Relaxed structures: F-43m AlAs(110) on R-3m Ba3Nb2O8(01-15)

6 cells of AlAs(110) on 2 of Ba3Nb2O8(01-15), with [1-10] along [12-3-1]; the film is strained by +4.0% and −4.9% in the plane and −0.2% along its normal. The learned potential PET-MAD placed the film on the substrate, for up to three pairs of terminations. DFT then relaxed up to 6 Å on each side of the interface, with the rest of the substrate held and the rest of the film rigid, and the same atoms of each slab alone.

The interface (54 Al, 54 As, 36 Ba, 24 Nb and 96 O atoms), relaxed in r2SCAN+rVV10:
264
Lattice="3.003 11.2157 0 -12.0121 0 0 0 0 50.4" pbc="T T F"
O -6.566 1.07 6.868
O -0.56 1.07 6.868
O -7.441 4.498 7.054
O -1.435 4.498 7.054
O -10.309 4.221 7.317
O -4.303 4.221 7.317
O -9.269 9.28 7.511
O -3.263 9.28 7.511
Ba -8.937 6.523 7.926
Ba -2.931 6.523 7.926
Ba -8.69 2.288 7.963
Ba -2.684 2.288 7.963
Nb -5.92 4.66 8.056
Nb 0.086 4.66 8.056
Nb -9.028 11.062 8.079
Nb -3.022 11.062 8.079
Ba -5.906 9.059 8.246
Ba 0.1 9.059 8.246
O -5.793 6.502 8.39
O 0.213 6.502 8.39
O -10.261 0.112 8.665
O -4.255 0.112 8.665
O -7.255 0.196 9.432
O -1.249 0.196 9.432
O -6.265 3.798 9.665
O -0.259 3.798 9.665
O -7.633 8.283 10.106
O -1.627 8.283 10.106
O -9.116 5.455 10.185
O -3.11 5.455 10.185
O -4.702 8.54 10.451
O 1.304 8.54 10.451
O -9.086 2.377 10.705
O -3.08 2.377 10.705
Ba -6.021 6.319 11.35
Ba -0.015 6.319 11.35
Nb -9.04 8.651 11.264
Nb -3.034 8.651 11.264
Ba -6.037 1.906 11.367
Ba -0.031 1.906 11.367
Nb -9.019 4.097 11.429
Nb -3.013 4.097 11.429
Ba -6.06 10.879 11.389
Ba -0.054 10.879 11.389
O -8.807 10.375 11.905
O -2.801 10.375 11.905
O -10.517 4.31 12.49
O -7.501 4.31 12.49
O -4.511 4.31 12.49
O -1.495 4.31 12.49
O -9.009 7.5 12.697
O -3.003 7.5 12.697
O -6.006 9.221 13.333
O 0 9.221 13.333
O -10.517 1.195 13.54
O -7.501 1.195 13.54
O -4.511 1.195 13.54
O -1.495 1.195 13.54
O -6.006 6.311 14.133
O 0 6.311 14.133
Nb -9.009 1.472 14.575
Nb -3.003 1.472 14.575
Ba -6.006 3.65 14.654
Ba 0 3.65 14.654
Ba -9.009 5.875 14.676
Ba -3.003 5.875 14.676
Ba -9.009 10.37 14.665
Ba -3.003 10.37 14.665
Nb -6.006 8.054 14.755
Nb 0 8.054 14.755
O -9.009 3.214 15.197
O -3.003 3.214 15.197
O -7.514 8.33 15.79
O -4.498 8.33 15.79
O -1.508 8.33 15.79
O 1.508 8.33 15.79
O -9.009 0.304 15.997
O -3.003 0.304 15.997
O -6.006 2.025 16.634
O 0 2.025 16.634
O -10.504 5.215 16.84
O -7.514 5.215 16.84
O -4.498 5.215 16.84
O -1.508 5.215 16.84
O -9.009 10.332 17.433
O -3.003 10.332 17.433
Nb -6.006 5.492 17.876
Nb 0 5.492 17.876
Ba -9.009 3.175 17.966
Ba -3.003 3.175 17.966
Ba -9.009 7.67 17.954
Ba -3.003 7.67 17.954
Ba -6.006 9.896 17.977
Ba 0 9.896 17.977
Nb -6.006 0.858 18.055
Nb 0 0.858 18.055
O -6.006 7.234 18.498
O 0 7.234 18.498
O -10.504 1.135 19.091
O -7.514 1.135 19.091
O -4.498 1.135 19.091
O -1.508 1.135 19.091
O -6.006 4.325 19.297
O 0 4.325 19.297
O -9.009 6.046 19.934
O -3.003 6.046 19.934
O -7.501 9.236 20.141
O -4.511 9.236 20.141
O -1.495 9.236 20.141
O 1.495 9.236 20.141
O -3.114 3.143 20.705
O -9.073 3.149 20.82
Ba -6.017 2.673 21.206
Ba -0.083 7.148 21.195
Ba -6.041 7.172 21.228
Nb -9.009 9.415 21.221
Nb -2.995 9.435 21.214
Ba -8.937 0.362 21.334
Ba -2.958 0.441 21.256
Ba 0.024 2.704 21.291
Nb -3.03 4.883 21.343
Nb -9.036 4.924 21.388
O -3.146 11.202 21.851
O 2.741 11.17 21.894
O -1.393 4.947 22.21
O -9.039 7.87 22.224
O -4.586 5.168 22.314
O -2.968 7.94 22.287
O -7.515 5.129 22.428
O -10.53 5.212 22.436
O -7.09 9.908 23.151
O -0.724 10.045 23.163
O -4.445 2.298 23.376
O -7.628 2.072 23.707
O -1.456 2.184 23.657
O -10.458 2.404 23.8
O -0.491 7.24 23.934
O -6.022 7.325 24.019
O -4.427 9.623 24.12
Ba -5.989 4.449 24.364
Ba -0.061 4.678 24.441
Nb -3.018 2.722 24.473
Nb -0.093 8.942 24.484
Nb -6.144 9.095 24.511
O 1.713 9.112 24.463
Ba -11.971 0.125 24.63
Ba -5.721 0.215 24.648
Ba -8.949 6.915 24.559
Ba -3.235 7.219 24.708
O -3.001 4.523 24.809
Nb -9.005 2.272 24.884
O -9.509 0.565 25.693
O -8.847 4.035 25.69
O -7.588 8.745 25.874
O -1.351 9.422 25.893
O -3.526 1.764 26.002
As -7.015 1.905 27.238
As 0.422 7.075 27.185
As -4.856 9.257 27.243
As -0.673 3.241 27.28
As -6.216 5.725 27.251
Al -8.825 0.279 27.355
Al -8.044 4.115 27.358
Al -6.955 8.091 27.42
As 1.358 10.808 27.383
Al -0.551 9.364 27.508
Al -2.622 1.77 27.552
Al -1.204 5.492 27.926
Al -4.966 4.956 29.231
As -10.377 0.686 29.252
Al -5.877 1.216 29.31
Al 0.671 2.939 29.303
As -9.47 4.471 29.306
As -2.969 6.336 29.329
Al 1.68 6.759 29.293
Al -3.81 8.676 29.345
As -3.982 2.676 29.351
As -8.438 8.254 29.351
As -1.922 10.128 29.37
Al 2.651 10.505 29.36
Al -9.116 0.207 31.31
As -7.202 1.662 31.324
Al -2.614 2.139 31.325
As -0.655 3.548 31.304
Al -8.119 3.954 31.309
As -6.19 5.4 31.316
Al -1.585 5.838 31.346
As 0.335 7.306 31.297
Al -7.114 7.679 31.327
As -5.189 9.128 31.323
Al -0.566 9.61 31.342
As 1.34 11.079 31.351
As -10.44 0.744 33.32
Al -5.853 1.168 33.32
As -3.933 2.613 33.32
Al 0.653 3.037 33.32
As -9.439 4.482 33.32
Al -4.852 4.906 33.32
As -2.932 6.351 33.32
Al 1.654 6.776 33.32
As -8.438 8.221 33.32
Al -3.851 8.645 33.32
As -1.931 10.09 33.32
Al 2.655 10.514 33.32
Al -9.107 0.233 35.32
As -7.187 1.678 35.32
Al -2.6 2.102 35.32
As -0.68 3.547 35.32
Al -8.106 3.972 35.32
As -6.186 5.417 35.32
Al -1.599 5.841 35.32
As 0.321 7.286 35.32
Al -7.104 7.71 35.32
As -5.185 9.155 35.32
Al -0.598 9.579 35.32
As 1.322 11.025 35.32
As -10.44 0.744 37.32
Al -5.853 1.168 37.32
As -3.933 2.613 37.32
Al 0.653 3.037 37.32
As -9.439 4.482 37.32
Al -4.852 4.906 37.32
As -2.932 6.351 37.32
Al 1.654 6.776 37.32
As -8.438 8.221 37.32
Al -3.851 8.645 37.32
As -1.931 10.09 37.32
Al 2.655 10.514 37.32
Al -9.093 0.223 39.297
As -7.16 1.667 39.337
Al -2.586 2.092 39.297
As -0.654 3.537 39.337
Al -8.092 3.962 39.297
As -6.159 5.406 39.337
Al -1.585 5.831 39.297
As 0.347 7.275 39.337
Al -7.091 7.7 39.297
As -5.158 9.144 39.337
Al -0.584 9.569 39.297
As 1.348 11.014 39.337
As -10.444 0.753 41.292
As -3.938 2.623 41.292
As -9.443 4.492 41.292
As -2.937 6.361 41.292
As -8.442 8.23 41.292
As -1.936 10.1 41.292
Al -5.865 1.18 41.41
Al 0.641 3.05 41.41
Al -4.864 4.919 41.41
Al 1.642 6.788 41.41
Al -3.863 8.657 41.41
Al 2.643 10.527 41.41
Al -8.677 0.115 42.817
Al -2.17 1.984 42.817
Al -7.676 3.854 42.817
Al -1.169 5.723 42.817
Al -6.675 7.592 42.817
Al -0.168 9.461 42.817
As -7.019 1.657 43.527
As -0.512 3.526 43.527
As -6.018 5.396 43.527
As 0.489 7.265 43.527
As -5.017 9.134 43.527
As 1.49 11.004 43.527

The strained slab of F-43m AlAs(110) alone (54 Al and 54 As atoms), relaxed in r2SCAN+rVV10:
108
Lattice="3.003 11.2157 0 -12.0121 0 0 0 0 30.24" pbc="T T F"
As -7.005 1.659 6.906
As -0.498 3.528 6.906
As -6.004 5.397 6.906
As 0.503 7.267 6.906
As -5.003 9.136 6.906
As 1.504 11.005 6.906
Al -8.674 0.119 7.607
Al -2.167 1.988 7.607
Al -7.673 3.858 7.607
Al -1.166 5.727 7.607
Al -6.672 7.596 7.607
Al -0.165 9.466 7.607
Al -5.849 1.189 9.029
Al 0.657 3.058 9.029
Al -4.848 4.928 9.029
Al 1.658 6.797 9.029
Al -3.847 8.666 9.029
Al 2.659 10.536 9.029
As -10.428 0.766 9.139
As -3.921 2.635 9.139
As -9.427 4.504 9.139
As -2.92 6.374 9.139
As -8.426 8.243 9.139
As -1.919 10.112 9.139
Al -9.079 0.233 11.14
As -7.143 1.679 11.098
Al -2.572 2.102 11.14
As -0.637 3.549 11.098
Al -8.078 3.971 11.14
As -6.142 5.418 11.098
Al -1.571 5.841 11.14
As 0.364 7.287 11.098
Al -7.077 7.71 11.14
As -5.141 9.156 11.098
Al -0.57 9.579 11.14
As 1.365 11.026 11.098
As -10.421 0.753 13.119
Al -5.834 1.177 13.119
As -3.914 2.622 13.119
Al 0.673 3.046 13.119
As -9.419 4.491 13.119
Al -4.833 4.915 13.119
As -2.913 6.361 13.119
Al 1.674 6.785 13.119
As -8.418 8.23 13.119
Al -3.832 8.654 13.119
As -1.912 10.099 13.119
Al 2.675 10.523 13.119
Al -9.087 0.242 15.118
As -7.167 1.687 15.118
Al -2.58 2.111 15.118
As -0.661 3.557 15.118
Al -8.086 3.981 15.118
As -6.166 5.426 15.118
Al -1.58 5.85 15.118
As 0.34 7.295 15.118
Al -7.085 7.719 15.118
As -5.165 9.165 15.118
Al -0.578 9.589 15.118
As 1.341 11.034 15.118
As -10.421 0.753 17.118
Al -5.834 1.177 17.118
As -3.914 2.622 17.118
Al 0.673 3.046 17.118
As -9.419 4.491 17.118
Al -4.833 4.915 17.118
As -2.913 6.361 17.118
Al 1.674 6.785 17.118
As -8.418 8.23 17.118
Al -3.832 8.654 17.118
As -1.912 10.099 17.118
Al 2.675 10.523 17.118
Al -9.073 0.232 19.095
As -7.141 1.676 19.135
Al -2.567 2.101 19.095
As -0.634 3.546 19.135
Al -8.072 3.971 19.095
As -6.14 5.415 19.135
Al -1.566 5.84 19.095
As 0.367 7.284 19.135
Al -7.071 7.709 19.095
As -5.139 9.154 19.135
Al -0.565 9.579 19.095
As 1.368 11.023 19.135
As -10.425 0.763 21.091
As -3.918 2.632 21.091
As -9.424 4.501 21.091
As -2.917 6.37 21.091
As -8.423 8.24 21.091
As -1.916 10.109 21.091
Al -5.846 1.189 21.209
Al 0.661 3.059 21.209
Al -4.845 4.928 21.209
Al 1.662 6.797 21.209
Al -3.844 8.667 21.209
Al 2.663 10.536 21.209
Al -8.657 0.124 22.616
Al -2.15 1.994 22.616
Al -7.656 3.863 22.616
Al -1.149 5.732 22.616
Al -6.655 7.601 22.616
Al -0.148 9.471 22.616
As -6.999 1.666 23.325
As -0.493 3.536 23.325
As -5.998 5.405 23.325
As 0.508 7.274 23.325
As -4.997 9.143 23.325
As 1.509 11.013 23.325
